Relaxed surfaces of NaCoPtO4 (Pnma)

Miller indices refer to the conventional cell with roughly a = 8.9 Å, b = 3.0 Å, c = 10.6 Å. A slab's termination, or an adsorbate's site, needn't be the most stable one. Unless it was free, the lattice is the bulk crystal's, which may come from another functional.

A (100) slab (8 Co, 8 Na, 32 O and 8 Pt atoms), relaxed in r2SCAN:
56
Lattice="2.9633 0 0 0 10.5775 0 0 0 32.2088" pbc="T T F"
Na 0.741 3.677 7.509
O 2.222 1.874 7.763
O 2.222 5.127 8.497
O 0.741 9.861 8.58
Co 0.741 6.313 8.949
Pt 0.741 1.323 8.976
O 2.222 7.439 9.177
O 0.741 3.138 9.828
Pt 2.222 9.321 9.867
O 2.222 0.733 10.24
Co 2.222 4.265 10.218
O 0.741 5.452 10.54
O 0.741 8.866 11.195
Na 2.222 7.012 11.555
Na 0.741 1.581 11.83
O 2.222 3.532 12.088
O 2.222 0.169 12.892
O 0.741 6.045 13.114
Co 0.741 9.548 13.187
Pt 0.741 3.988 13.38
O 2.222 8.385 13.581
O 0.741 2.139 14.173
Pt 2.222 6.547 14.415
Co 2.222 0.983 14.565
O 2.222 4.487 14.683
O 0.741 10.358 14.872
O 0.741 6.997 15.708
Na 2.222 8.925 15.93
Na 0.741 3.636 16.278
O 2.222 1.708 16.5
O 2.222 5.069 17.337
O 0.741 9.776 17.526
Co 0.741 6.271 17.644
Pt 0.741 1.258 17.794
O 2.222 7.428 18.036
O 0.741 3.096 18.628
Pt 2.222 9.277 18.829
Co 2.222 4.259 19.022
O 2.222 0.756 19.095
O 0.741 5.458 19.317
O 0.741 8.821 20.121
Na 2.222 6.87 20.379
Na 0.741 1.723 20.654
O 2.222 3.577 21.014
O 2.222 0.163 21.669
O 0.741 6.022 21.969
Co 0.741 9.554 21.99
Pt 0.741 4.032 22.342
O 2.222 8.426 22.381
O 0.741 2.15 23.032
Pt 2.222 6.612 23.233
Co 2.222 1.024 23.26
O 2.222 4.572 23.629
O 0.741 10.416 23.711
O 0.741 7.162 24.446
Na 2.222 8.966 24.7
